Relaxed point defects in Sn7GeO16 (Immm)

Each is one defect in a periodic cell, named by the atoms that it adds and removes. Nearby atoms may have rearranged, and its site needn't be the most stable one. Unless it was free, the lattice is the bulk crystal's, which may come from another functional.

Ti in place of one Ge atom (Ge4O80Sn35Ti), relaxed in r2SCAN:
120
Lattice="-10.0071 -3.3416 6.3163 -10.0071 -3.3416 -6.3163 3.3357 -10.0247 6.3163" pbc="T T T"
O -10.004 -4.644 -4.717
O -7.962 -3.362 -3.163
O -11.298 -6.679 -3.148
O -8.714 -6.687 -3.148
Sn -10.001 -3.347 -3.105
O -6.673 -7.989 -1.604
Sn -10.005 -6.682 -1.558
O -13.341 -5.38 -1.604
O -6.669 -5.391 -1.6
Sn -6.666 -3.351 -1.56
O -10.011 -8.769 -1.457
O -10.002 -4.597 -1.457
O -3.336 -2.084 -1.457
O -11.977 -10.022 -0.001
Ge -10.017 -10.023 0
O -8.067 -10.029 0
O -5.352 -10.027 -0.001
O -17.986 -6.683 -0.001
O -15.367 -6.683 -0.001
Sn -13.341 -6.68 -0.001
O -11.318 -6.678 -0.001
O -8.694 -6.687 -0.001
Sn -6.67 -6.692 0
O -4.645 -6.687 -0.001
Ge -9.997 -3.344 -0.001
O -8.037 -3.348 -0.001
O -5.297 -3.345 -0.001
Ge -3.332 -3.335 0
O -10.018 -11.277 1.458
O -16.681 -8.78 1.453
O -10.013 -8.769 1.456
O -3.338 -8.747 1.497
O -10.001 -4.597 1.456
O -3.33 -4.589 1.453
O -3.336 -2.084 1.456
Sn -10.007 -13.363 1.556
O -13.344 -12.064 1.593
O -6.669 -12.069 1.603
Sn -13.347 -10.02 1.557
Sn -6.696 -10.029 1.563
O -13.341 -7.979 1.6
O -6.672 -7.99 1.603
Sn -16.676 -6.698 1.563
Sn -10.005 -6.683 1.556
Sn -3.338 -6.67 1.564
O -13.342 -5.38 1.602
O -6.67 -5.391 1.599
Sn -6.666 -3.351 1.559
Sn 0.001 -3.341 1.561
O -8.708 -13.364 3.141
Sn -16.68 -10.029 3.102
Sn -10.014 -10.02 3.102
Sn -3.337 -10.03 3.122
O -11.298 -6.678 3.146
O -8.714 -6.688 3.148
Sn -10 -3.346 3.103
Sn -3.332 -3.34 3.103
Sn -13.344 -13.372 3.191
O -11.299 -13.364 3.15
O -14.64 -10.013 3.163
O -12.053 -10.01 3.162
O -7.973 -10.028 3.174
O -5.382 -10.027 3.165
O -1.291 -10.023 3.165
O -15.38 -6.702 3.152
Sn -13.339 -6.68 3.212
Sn -6.673 -6.689 3.212
O -4.633 -6.669 3.153
O -2.046 -6.667 3.153
Sn -0.008 -6.678 3.213
O -7.961 -3.359 3.162
O -5.373 -3.358 3.163
O -10.01 -11.322 4.712
O -3.334 -11.333 4.722
O -10.012 -8.723 4.714
O -3.338 -8.722 4.72
O -10.003 -4.643 4.716
O -3.335 -4.638 4.716
O -13.341 -14.649 4.817
Sn -16.705 -13.37 4.752
Sn -9.982 -13.363 4.752
O -13.344 -12.089 4.82
Sn -13.344 -10.009 4.751
Sn -6.673 -10.03 4.758
Sn -0.001 -10.021 4.759
Sn -10.006 -6.683 4.755
Sn -3.34 -6.678 4.757
Sn -6.669 -3.358 4.752
O -6.662 -12.115 4.857
O -13.337 -7.93 4.862
O -6.672 -7.943 4.86
O -0.01 -7.935 4.858
O -6.674 -5.439 4.861
Ti -13.346 -13.361 6.312
O -11.327 -13.364 6.315
O -8.612 -13.363 6.316
O -12.035 -10.03 6.316
Sn -10.01 -10.021 6.316
O -7.985 -10.031 6.315
O -5.361 -10.028 6.316
Sn -3.338 -10.028 6.314
O -1.314 -10.024 6.315
O 1.313 -10.02 6.315
O -11.376 -6.677 6.316
O -8.637 -6.688 6.316
Ge -6.675 -6.691 6.316
O -4.71 -6.685 6.315
Sn -10.005 -3.343 6.316
O -13.341 -14.649 7.816
O -6.662 -12.115 7.774
O -6.672 -7.943 7.772
Sn -9.984 -13.363 7.88
O -10.011 -11.321 7.919
O -3.334 -11.333 7.908
Sn -6.673 -10.03 7.873
O -10.011 -8.723 7.917
O -8.707 -13.365 9.49
O -7.973 -10.028 9.457
O -5.382 -10.027 9.467
O -6.67 -12.069 11.029

Ti in place of one Ge atom (Ge4O80Sn35Ti, charge +2), loosely relaxed in r2SCAN:
120
Lattice="-10.0071 -3.3416 6.3163 -10.0071 -3.3416 -6.3163 3.3357 -10.0247 6.3163" pbc="T T T"
O -9.982 -4.624 -4.72
O -8.743 -6.688 -3.156
O -7.946 -3.373 -3.161
O -11.304 -6.675 -3.142
Sn -9.97 -3.347 -3.108
O -6.739 -7.975 -1.63
Sn -10.016 -6.677 -1.553
O -13.336 -5.38 -1.601
O -6.671 -5.39 -1.605
Sn -6.653 -3.347 -1.559
O -10.002 -4.596 -1.458
O -10.004 -8.775 -1.433
O -3.344 -2.057 -1.449
O -12.013 -10.035 0.024
Ge -10.105 -10.018 0.007
O -7.921 -10.022 -0.018
O -17.966 -6.66 -0.003
O -15.357 -6.667 0.021
Sn -13.33 -6.688 0.01
O -11.316 -6.684 0.01
O -8.707 -6.698 0.006
Sn -6.7 -6.691 -0.011
O -4.678 -6.651 0.023
Ge -9.966 -3.354 0.003
O -8.021 -3.358 -0.001
O -5.286 -3.36 0
Ge -3.33 -3.303 0.016
O -16.696 -8.807 1.441
O -3.305 -4.597 1.445
O -9.981 -11.259 1.456
O -10.004 -8.786 1.465
O -3.289 -8.793 1.504
O -9.981 -4.593 1.471
O -3.352 -2.071 1.476
Sn -10.016 -13.356 1.56
O -13.365 -12.094 1.626
O -6.587 -12.02 1.577
Sn -13.394 -10.041 1.578
O -13.332 -7.987 1.625
O -6.634 -8.029 1.577
Sn -16.676 -6.768 1.571
Sn -10.007 -6.675 1.566
Sn -3.338 -6.697 1.567
O -13.33 -5.355 1.593
O -6.701 -5.423 1.607
Sn -6.65 -3.391 1.556
Sn -0.021 -3.337 1.557
Sn -6.861 -10.024 1.68
O -8.677 -13.336 3.108
Sn -16.724 -10.026 3.094
Sn -10.091 -10.033 3.13
O -5.409 -10.022 3.146
O -15.375 -6.699 3.147
O -11.299 -6.66 3.148
O -4.64 -6.695 3.146
Sn -3.328 -3.356 3.106
Sn -9.959 -3.325 3.11
Sn -13.353 -13.476 3.159
O -11.306 -13.308 3.187
O -12.127 -10.129 3.217
O -14.681 -10.01 3.181
Sn -3.337 -9.999 3.157
O -1.272 -10.027 3.163
O -8.713 -6.734 3.152
Sn -6.675 -6.711 3.214
O -2.063 -6.681 3.17
Sn -0.032 -6.669 3.215
Sn -13.338 -6.634 3.206
O -5.361 -3.4 3.161
O -7.929 -3.326 3.169
O -8.046 -10.027 3.262
Sn -9.895 -13.374 4.733
Sn -16.721 -13.338 4.66
O -10.016 -11.34 4.727
O -3.337 -11.325 4.72
O -10.1 -8.724 4.721
O -3.349 -8.714 4.743
O -9.972 -4.627 4.71
O -3.341 -4.643 4.73
O -13.214 -14.67 4.824
Sn -6.666 -10.046 4.783
Sn 0.004 -10.007 4.774
Sn -13.427 -9.878 4.774
Sn -10.012 -6.677 4.756
Sn -3.37 -6.675 4.766
Sn -6.642 -3.402 4.756
O -13.742 -12.175 4.93
O -6.648 -12.12 4.851
O -6.672 -7.965 4.858
O -13.324 -7.873 4.86
O 0.009 -7.916 4.881
O -6.675 -5.465 4.865
O -14.836 -12.825 5.732
O -8.578 -13.363 6.323
O -11.242 -13.348 6.313
O -12.083 -10.126 6.275
Sn -10.038 -10.025 6.314
O -8.008 -10.032 6.306
O -5.354 -10.04 6.318
Sn -3.335 -10.029 6.321
O -1.314 -9.994 6.325
O 1.324 -9.999 6.327
O -8.65 -6.709 6.315
Ge -6.693 -6.725 6.312
O -4.728 -6.698 6.327
O -11.383 -6.633 6.315
Sn -9.995 -3.342 6.31
Ti -13.083 -13.545 6.426
O -13.369 -14.684 7.849
O -6.656 -12.118 7.768
Sn -6.693 -10.038 7.842
O -6.684 -7.957 7.773
Sn -9.894 -13.343 7.916
O -3.294 -11.374 7.88
O -10.026 -11.319 7.923
O -10.067 -8.725 7.908
O -5.386 -10.074 9.41
O -7.999 -10.031 9.42
O -8.664 -13.323 9.534
O -6.581 -12.02 11.058

Mn in place of one Sn atom (Ge5MnO80Sn34, charge +1), loosely relaxed in r2SCAN:
120
Lattice="-10.0071 -3.3416 6.3163 -10.0071 -3.3416 -6.3163 3.3357 -10.0247 6.3163" pbc="T T T"
O -10.011 -4.562 -4.877
O -11.306 -6.619 -3.172
O -8.731 -6.618 -3.168
O -7.984 -3.341 -3.181
O -6.692 -7.994 -1.621
Sn -10.023 -6.671 -1.567
O -13.366 -5.377 -1.603
O -6.676 -5.387 -1.604
Sn -6.672 -3.348 -1.563
O -10.015 -8.766 -1.47
O -10.014 -4.586 -1.475
O -3.316 -2.073 -1.45
O -11.972 -10.03 -0.005
Ge -10.009 -10.011 -0.005
O -8.05 -10.004 -0.005
O -5.299 -9.999 -0.004
O -18.169 -6.686 -0.006
O -15.426 -6.689 -0.005
Sn -13.368 -6.68 -0.006
O -11.335 -6.677 -0.006
O -8.709 -6.68 -0.006
Sn -6.683 -6.703 -0.005
O -4.654 -6.694 -0.005
O -8.045 -3.339 -0.006
O -5.298 -3.336 -0.006
Ge -3.341 -3.347 -0.005
O -6.671 -12.145 1.438
O -9.978 -11.285 1.439
O -16.713 -8.766 1.439
O -3.314 -2.073 1.44
Sn -6.674 -10.046 1.538
O -10.016 -8.766 1.461
O -3.329 -8.776 1.456
Sn -16.721 -6.686 1.55
O -10.014 -4.589 1.464
O -3.352 -4.588 1.458
Sn -0.007 -3.32 1.538
Sn -9.975 -13.363 1.561
O -13.343 -12.073 1.596
Sn -13.346 -10.024 1.556
O -13.349 -7.976 1.597
O -6.695 -7.995 1.61
Sn -10.022 -6.672 1.555
Sn -3.34 -6.682 1.554
O -13.366 -5.377 1.592
O -6.674 -5.387 1.594
Sn -6.672 -3.349 1.551
O -11.291 -13.366 3.136
O -8.699 -13.364 3.135
O -7.955 -10.092 3.147
O -5.381 -10.088 3.145
Sn -16.689 -10.021 3.098
Sn -10.005 -10.031 3.099
Sn -3.331 -10.032 3.098
O -15.406 -6.682 3.132
O -4.635 -6.686 3.145
O -2.044 -6.681 3.145
Sn -10.012 -3.342 3.127
Sn -3.35 -3.331 3.1
Sn -13.337 -13.375 3.208
Sn -6.675 -13.366 3.173
O -14.642 -10.023 3.161
O -12.051 -10.026 3.161
O -1.283 -10.027 3.168
Sn -13.357 -6.673 3.208
Sn -6.681 -6.681 3.206
Sn 0.002 -6.685 3.207
O -11.304 -6.616 3.162
O -8.732 -6.616 3.159
O -7.984 -3.339 3.171
O -5.399 -3.338 3.173
Sn -10.012 -13.359 4.75
O -10.01 -11.32 4.715
O -3.315 -11.329 4.713
Sn -6.668 -10.037 4.749
Sn 0.025 -10.021 4.749
O -9.993 -8.713 4.694
O -3.33 -8.731 4.71
Sn -3.339 -6.683 4.75
O -3.346 -4.635 4.71
Sn -16.68 -13.387 4.77
O -6.671 -12.121 4.841
Sn -13.347 -10.024 4.753
O -6.672 -7.943 4.846
Sn -10.014 -6.662 4.77
Sn -6.714 -3.345 4.756
O -13.372 -14.632 4.867
O -13.339 -12.118 4.85
O -13.355 -7.929 4.85
O 0.025 -7.943 4.866
O -6.705 -5.425 4.866
O -10.01 -4.56 4.865
Ge -13.344 -13.361 6.311
O -11.385 -13.371 6.31
O -8.643 -13.365 6.309
Ge -6.675 -13.366 6.311
O -12.033 -10.01 6.311
Sn -10.004 -10.003 6.311
O -7.978 -10.028 6.31
O -5.352 -10.034 6.31
Sn -3.319 -10.028 6.312
O -1.256 -10.017 6.314
O 1.483 -10.023 6.311
Mn 3.321 -10.024 6.312
O -11.388 -6.705 6.311
O -8.637 -6.706 6.312
Ge -6.678 -6.697 6.311
O -4.713 -6.681 6.311
O -13.373 -14.632 7.756
O -6.674 -12.119 7.78
O -6.67 -7.943 7.777
Sn -10.011 -13.358 7.869
O -10.01 -11.32 7.91
O -3.316 -11.33 7.909
Sn -6.667 -10.037 7.872
O -9.992 -8.712 7.926
O -8.702 -13.365 9.49
O -7.954 -10.091 9.476
O -5.382 -10.092 9.478
O -6.671 -12.148 11.182

Mn in place of one Sn atom (Ge5MnO80Sn34, charge -1, atomic moments summing to 3.9 μB), loosely relaxed in r2SCAN:
120
Lattice="-10.0071 -3.3416 6.3163 -10.0071 -3.3416 -6.3163 3.3357 -10.0247 6.3163" pbc="T T T"
O -10.04 -4.648 -4.713
O -7.935 -3.339 -3.231
O -11.318 -6.694 -3.146
O -8.735 -6.694 -3.145
Sn -9.964 -3.34 -3.112
O -6.685 -7.976 -1.619
Sn -10.025 -6.683 -1.556
O -13.36 -5.385 -1.594
O -6.682 -5.385 -1.614
Sn -6.67 -3.342 -1.607
O -10.012 -8.772 -1.457
O -9.993 -4.596 -1.46
O -3.348 -2.088 -1.46
O -11.969 -10.038 -0.004
Ge -10.006 -10.025 -0.002
O -8.045 -10.012 -0.004
O -5.313 -9.995 -0.006
Sn -19.97 -6.68 0.011
Sn -13.387 -6.687 0.013
O -11.344 -6.677 -0.007
O -8.712 -6.687 0.004
Sn -6.684 -6.682 -0.013
O -4.656 -6.677 -0.008
Ge -9.988 -3.342 -0.004
O -8.035 -3.343 -0.01
O -5.307 -3.342 -0.009
Ge -3.353 -3.341 -0.003
O -17.958 -6.68 0.084
O -15.402 -6.688 0.087
O -16.685 -8.836 1.427
O -9.993 -11.279 1.454
O -10.019 -8.771 1.453
O -3.325 -8.725 1.455
O -9.998 -4.594 1.458
O -3.355 -4.592 1.457
O -3.344 -2.09 1.458
Sn -9.977 -13.369 1.557
O -13.334 -12.076 1.598
O -6.704 -12.056 1.604
Sn -13.344 -10.033 1.56
Sn -6.669 -10.018 1.558
O -13.309 -7.995 1.604
O -6.68 -7.975 1.599
Mn -16.678 -6.684 1.57
Sn -10.039 -6.681 1.557
Sn -3.344 -6.673 1.557
O -13.309 -5.377 1.603
O -6.678 -5.383 1.596
Sn -6.671 -3.342 1.567
Sn -0.014 -3.343 1.56
O -11.282 -13.363 3.142
Sn -16.688 -10.012 3.072
Sn -10.007 -10.025 3.099
Sn -3.326 -10.04 3.073
O -15.413 -6.687 3.088
O -8.731 -6.687 3.141
O -4.638 -6.674 3.149
O -2.043 -6.66 3.146
Sn -9.991 -3.339 3.109
Sn -3.353 -3.344 3.111
Sn -13.329 -13.374 3.214
O -8.691 -13.373 3.153
O -14.634 -10.04 3.166
O -12.047 -10.038 3.168
O -7.965 -10.012 3.168
O -5.381 -10.011 3.167
O -1.272 -10.014 3.17
Sn -13.385 -6.685 3.205
O -11.323 -6.677 3.153
Sn -6.684 -6.676 3.215
Sn 0 -6.684 3.212
O -7.954 -3.341 3.191
O -5.389 -3.344 3.192
O -10 -11.323 4.709
O -3.325 -11.325 4.703
O -10.014 -8.727 4.71
O -3.322 -8.733 4.698
O -9.991 -4.641 4.721
O -3.358 -4.647 4.724
Sn -16.677 -13.357 4.75
Sn -9.987 -13.366 4.751
Sn -13.347 -10.028 4.753
Sn -6.667 -10.024 4.757
Sn 0.017 -10.025 4.759
Sn -10.028 -6.684 4.75
Sn -3.336 -6.694 4.75
Sn -6.672 -3.342 4.823
O -13.333 -14.614 4.868
O -13.332 -12.111 4.857
O -6.652 -12.113 4.854
O -13.361 -7.938 4.856
O -6.682 -7.94 4.857
O 0.006 -7.936 4.859
O -6.68 -5.437 4.869
Ge -13.333 -13.359 6.331
O -8.617 -13.36 6.313
O -11.348 -13.343 6.309
O -12.033 -10.004 6.311
Sn -10.008 -10.026 6.312
O -7.982 -10.048 6.312
O -5.349 -10.032 6.309
Sn -3.322 -10.028 6.304
O -1.294 -10.021 6.319
O 1.336 -10.031 6.309
O -11.396 -6.691 6.314
O -8.666 -6.706 6.308
Ge -6.681 -6.693 6.331
O -4.693 -6.715 6.31
O -13.336 -14.556 7.744
O -6.652 -12.117 7.772
O -6.683 -7.986 7.772
Sn -9.993 -13.365 7.876
O -10.007 -11.322 7.916
O -3.327 -11.327 7.913
Sn -6.662 -10.038 7.871
O -10.008 -8.728 7.916
O -8.696 -13.355 9.486
O -7.964 -10.049 9.462
O -5.369 -10.036 9.465
O -6.651 -12.062 11.039

Cr in place of one Sn atom (CrGe5O80Sn34, charge +2), loosely relaxed in r2SCAN:
120
Lattice="-10.0071 -3.3416 6.3163 -10.0071 -3.3416 -6.3163 3.3357 -10.0247 6.3163" pbc="T T T"
O -10.006 -4.559 -4.946
O -11.294 -6.61 -3.177
O -8.728 -6.603 -3.177
O -8.005 -3.336 -3.207
Sn -10.007 -3.343 -3.11
O -6.693 -7.965 -1.616
Sn -10.01 -6.677 -1.564
O -13.348 -5.38 -1.607
O -6.684 -5.369 -1.609
Sn -6.677 -3.339 -1.559
O -10.002 -8.77 -1.469
O -10.007 -4.592 -1.471
O -3.315 -2.078 -1.446
Cr -6.671 -13.363 0.002
O -11.97 -10.027 -0.002
Ge -10.016 -10.013 -0.002
O -8.04 -10.002 -0.001
O -5.299 -10 -0.002
O -18.124 -6.68 -0.001
O -15.398 -6.683 -0.001
Sn -13.345 -6.682 -0.002
O -11.319 -6.677 -0.002
O -8.701 -6.675 -0.002
Sn -6.677 -6.67 -0.002
O -4.651 -6.688 -0.002
Ge -10.006 -3.342 -0.001
O -8.05 -3.334 -0.002
O -5.305 -3.334 -0.002
Ge -3.351 -3.346 -0.002
O -6.672 -12.147 1.371
O -9.978 -11.29 1.436
O -16.705 -8.761 1.436
O -3.316 -2.078 1.442
Sn -9.991 -13.368 1.547
Sn -6.668 -9.994 1.542
O -10.003 -8.771 1.465
O -3.328 -8.778 1.456
Sn -16.693 -6.683 1.549
O -10.007 -4.592 1.469
O -3.342 -4.588 1.456
Sn -0.002 -3.37 1.543
O -13.343 -12.074 1.604
Sn -13.341 -10.024 1.56
O -13.341 -7.975 1.604
O -6.694 -7.965 1.613
Sn -10.009 -6.678 1.56
Sn -3.335 -6.683 1.556
O -13.348 -5.38 1.603
O -6.684 -5.369 1.605
Sn -6.677 -3.338 1.555
O -11.274 -13.371 3.141
O -8.673 -13.372 3.108
O -7.949 -10.106 3.138
O -5.383 -10.099 3.139
Sn -16.68 -10.004 3.096
Sn -10.004 -10.045 3.096
Sn -3.325 -10.03 3.099
O -15.41 -6.677 3.143
O -4.631 -6.678 3.147
O -2.039 -6.689 3.147
Sn -10.007 -3.346 3.11
Sn -3.345 -3.337 3.099
Sn -13.332 -13.371 3.214
O -14.637 -10.02 3.165
O -12.046 -10.031 3.166
O -1.267 -10.03 3.172
Sn -13.352 -6.679 3.214
Sn -6.673 -6.662 3.217
Sn 0.003 -6.704 3.217
O -11.294 -6.61 3.174
O -8.728 -6.602 3.174
O -8.003 -3.334 3.204
O -5.403 -3.336 3.171
O -9.992 -11.339 4.708
O -3.329 -11.328 4.71
O -9.982 -8.741 4.699
O -3.336 -8.733 4.708
O -3.334 -4.634 4.709
Sn -9.999 -13.37 4.757
Sn -16.676 -13.337 4.772
O -6.67 -12.116 4.845
Sn -13.342 -10.024 4.757
Sn -6.669 -10.031 4.752
Sn 0.015 -10.026 4.766
O -6.673 -7.939 4.848
Sn -10.009 -6.709 4.771
Sn -3.335 -6.683 4.751
Sn -6.686 -3.341 4.765
O -13.36 -14.629 4.871
O -13.335 -12.12 4.857
O -13.349 -7.93 4.857
O 0.029 -7.948 4.877
O -6.699 -5.419 4.876
O -10.006 -4.558 4.944
Ge -13.324 -13.362 6.315
O -11.371 -13.374 6.314
O -8.628 -13.373 6.315
O -12.026 -10.02 6.314
Sn -10 -10.037 6.314
O -7.976 -10.034 6.314
O -5.358 -10.033 6.315
Sn -3.332 -10.026 6.314
O -1.28 -10.024 6.315
O 1.452 -10.029 6.314
O -11.378 -6.708 6.315
O -8.637 -6.706 6.316
Ge -6.662 -6.695 6.314
O -4.707 -6.682 6.314
O -13.36 -14.63 7.759
O -6.67 -12.118 7.786
O -6.674 -7.939 7.781
Sn -9.999 -13.37 7.873
O -9.992 -11.339 7.921
O -3.329 -11.327 7.919
Sn -6.669 -10.032 7.877
O -9.983 -8.742 7.929
O -8.673 -13.371 9.521
O -7.948 -10.106 9.491
O -5.383 -10.098 9.491
O -6.671 -12.15 11.263

Cr in place of one Sn atom (CrGe5O80Sn34, atomic moments summing to 1.8 μB), relaxed in r2SCAN:
120
Lattice="-10.0071 -3.3416 6.3163 -10.0071 -3.3416 -6.3163 3.3357 -10.0247 6.3163" pbc="T T T"
O -10.016 -4.591 -4.821
O -11.312 -6.642 -3.159
O -8.729 -6.644 -3.155
O -7.98 -3.347 -3.166
O -6.686 -8.004 -1.614
Sn -10.024 -6.668 -1.56
O -13.368 -5.376 -1.6
O -6.672 -5.396 -1.599
Sn -6.673 -3.354 -1.562
O -10.019 -8.76 -1.463
O -10.016 -4.587 -1.47
O -3.328 -2.081 -1.452
O -11.975 -10.025 -0.002
Ge -10.004 -10.011 -0.001
O -8.049 -9.996 -0.001
O -5.296 -9.997 -0.001
O -18.118 -6.686 -0.002
O -15.417 -6.693 -0.002
Sn -13.372 -6.68 -0.002
O -11.339 -6.672 -0.002
O -8.709 -6.679 -0.002
Sn -6.683 -6.714 -0.001
O -4.654 -6.7 -0.002
O -8.043 -3.345 -0.002
O -5.302 -3.341 -0.002
Ge -3.339 -3.345 -0.002
Cr -0.005 -0.001 -0.002
O -9.992 -11.273 1.449
O -16.704 -8.777 1.449
O -3.329 -2.081 1.448
Sn -9.961 -13.36 1.547
O -6.674 -12.117 1.495
Sn -6.673 -10.061 1.548
O -10.019 -8.76 1.46
O -3.326 -8.774 1.46
Sn -16.735 -6.691 1.547
O -10.016 -4.587 1.468
O -3.356 -4.593 1.46
Sn -0.009 -3.305 1.548
O -13.344 -12.071 1.598
Sn -13.348 -10.025 1.558
O -13.353 -7.979 1.599
O -6.687 -8.004 1.611
Sn -10.024 -6.668 1.557
Sn -3.341 -6.683 1.558
O -13.368 -5.376 1.596
O -6.672 -5.396 1.595
Sn -6.673 -3.354 1.558
O -11.287 -13.363 3.131
O -8.708 -13.362 3.15
Sn -16.689 -10.032 3.103
Sn -10.007 -10.017 3.103
Sn -3.326 -10.033 3.104
O -15.408 -6.687 3.131
O -4.636 -6.687 3.149
O -2.047 -6.68 3.148
Sn -3.354 -3.335 3.104
Sn -13.333 -13.374 3.209
Sn -6.676 -13.366 3.168
O -7.96 -10.063 3.16
O -5.376 -10.065 3.157
O -14.642 -10.029 3.164
O -12.054 -10.021 3.165
O -1.28 -10.021 3.182
Sn -13.361 -6.676 3.21
Sn -6.682 -6.691 3.21
Sn -0.001 -6.675 3.21
O -11.311 -6.643 3.156
O -8.73 -6.644 3.153
O -7.979 -3.345 3.162
O -5.402 -3.345 3.182
O -10.016 -11.312 4.718
O -3.322 -11.333 4.716
O -10.002 -8.705 4.702
O -3.336 -8.729 4.714
O -3.346 -4.637 4.714
Sn -16.681 -13.402 4.766
Sn -10.014 -13.355 4.753
O -6.673 -12.12 4.846
Sn -13.348 -10.025 4.756
Sn -6.666 -10.039 4.754
Sn 0.046 -10.018 4.767
Sn -3.341 -6.683 4.755
Sn -10.016 -6.647 4.766
O -10.015 -4.591 4.818
Sn -6.728 -3.349 4.766
O -13.358 -14.626 4.865
O -13.333 -12.116 4.853
O -13.363 -7.934 4.853
O -6.67 -7.947 4.854
O 0.015 -7.931 4.865
O -6.697 -5.435 4.864
Ge -13.348 -13.363 6.315
O -11.385 -13.367 6.314
O -8.646 -13.363 6.315
Ge -6.677 -13.367 6.314
O -12.034 -10.009 6.315
Sn -10.005 -9.994 6.315
O -7.979 -10.029 6.314
O -5.351 -10.035 6.315
Sn -3.317 -10.03 6.314
O -1.272 -10.015 6.315
O 1.431 -10.021 6.314
O -11.391 -6.712 6.315
O -8.639 -6.712 6.315
Ge -6.684 -6.696 6.315
O -4.714 -6.683 6.314
O -13.359 -14.627 7.765
O -6.673 -12.121 7.783
O -6.67 -7.947 7.776
Sn -10.014 -13.355 7.877
O -10.016 -11.313 7.912
O -3.322 -11.332 7.913
Sn -6.667 -10.039 7.874
O -10.002 -8.704 7.927
O -8.708 -13.362 9.48
Sn -6.676 -13.366 9.462
O -7.96 -10.063 9.469
O -5.376 -10.066 9.473
O -6.673 -12.117 11.134

Cr in place of one Sn atom (CrGe5O80Sn34, charge -2, atomic moments summing to 1.8 μB), loosely relaxed in r2SCAN:
120
Lattice="-10.0071 -3.3416 6.3163 -10.0071 -3.3416 -6.3163 3.3357 -10.0247 6.3163" pbc="T T T"
O -10.018 -4.616 -4.663
O -8.027 -3.343 -3.166
O -11.316 -6.717 -3.148
O -8.719 -6.717 -3.148
O -6.666 -7.997 -1.604
Sn -10.018 -6.624 -1.565
O -13.358 -5.381 -1.602
O -6.681 -5.396 -1.6
Sn -6.735 -3.35 -1.585
O -10.009 -8.743 -1.45
O -10.018 -4.565 -1.514
O -3.355 -2.078 -1.46
Sn -6.678 -13.366 0.049
O -11.977 -10.016 -0.001
Ge -10.008 -10.008 -0.004
O -8.046 -10.029 -0.002
O -5.293 -10.038 0.002
O -18 -6.689 -0.011
O -15.39 -6.694 0.022
Sn -13.365 -6.678 0.002
O -11.339 -6.668 -0.006
O -8.705 -6.668 -0.002
Sn -6.682 -6.701 0
O -4.656 -6.69 -0.003
O -8.054 -3.347 0.004
O -5.324 -3.347 -0.02
Ge -3.359 -3.336 -0.003
O -10.017 -4.592 1.445
O -10.008 -11.266 1.454
O -16.691 -8.783 1.454
O -10.019 -8.755 1.455
O -3.324 -8.769 1.453
O -3.361 -4.597 1.453
O -3.352 -2.085 1.455
Sn -9.958 -13.357 1.577
O -13.35 -12.068 1.602
Sn -6.675 -10.07 1.565
Sn -13.349 -10.025 1.558
O -13.348 -7.982 1.603
O -6.681 -8.01 1.592
Sn -16.738 -6.692 1.581
Sn -10.025 -6.67 1.553
Sn -3.342 -6.683 1.557
O -13.361 -5.373 1.602
O -6.672 -5.4 1.606
Sn -6.673 -3.356 1.555
Sn -0.011 -3.296 1.566
O -6.675 -12.091 1.652
O -11.286 -13.357 3.147
O -8.666 -13.362 3.15
Sn -16.691 -10.033 3.102
Sn -10.008 -10.016 3.101
Sn -3.342 -10.028 3.102
O -15.41 -6.695 3.147
O -11.32 -6.67 3.147
O -8.729 -6.68 3.148
O -4.638 -6.702 3.147
O -2.047 -6.666 3.147
Sn -3.34 -3.339 3.102
Sn -13.329 -13.373 3.212
Cr -6.679 -13.366 3.208
O -14.645 -10.026 3.165
O -12.054 -10.024 3.166
O -7.973 -9.989 3.167
O -5.375 -9.992 3.167
O -1.302 -10.018 3.166
Sn -13.368 -6.676 3.212
Sn -6.686 -6.723 3.212
Sn 0.001 -6.644 3.213
O -7.968 -3.348 3.166
O -5.382 -3.346 3.166
Sn -9.954 -13.358 4.734
O -10.011 -11.312 4.715
O -3.331 -11.326 4.714
Sn -6.675 -10.083 4.749
O -10.025 -8.711 4.713
O -3.322 -8.724 4.717
O -10.016 -4.634 4.727
O -3.365 -4.643 4.718
Sn -16.675 -13.379 4.759
O -6.675 -12.142 4.803
Sn -13.35 -10.025 4.756
Sn -0.01 -10.01 4.759
Sn -10.026 -6.671 4.758
Sn -3.342 -6.683 4.756
Sn -6.671 -3.357 4.759
O -13.336 -14.63 4.856
O -13.348 -12.113 4.856
O -6.682 -7.964 4.866
O -13.35 -7.937 4.857
O -0.011 -7.92 4.852
O -6.674 -5.446 4.851
Ge -13.33 -13.371 6.313
O -11.367 -13.361 6.297
O -8.637 -13.36 6.322
Ge -6.678 -13.366 6.261
O -12.036 -10.019 6.314
Sn -10.009 -10.008 6.317
O -7.986 -10.038 6.314
O -5.353 -10.041 6.31
Sn -3.325 -10.03 6.317
O -1.301 -10.014 6.336
O 1.31 -10.018 6.304
O -11.397 -6.671 6.319
O -8.646 -6.678 6.315
Ge -6.683 -6.699 6.312
O -4.715 -6.692 6.315
O -13.339 -14.623 7.771
O -6.673 -12.116 7.761
O -6.672 -7.952 7.772
Sn -10.015 -13.352 7.874
O -10.018 -11.308 7.923
O -3.331 -11.334 7.918
Sn -6.669 -10.038 7.871
O -10.01 -8.699 7.908
Sn -6.678 -13.367 9.417
O -8.721 -13.36 9.483
O -7.963 -10.026 9.464
O -5.371 -10.038 9.464
O -6.673 -12.073 11.042
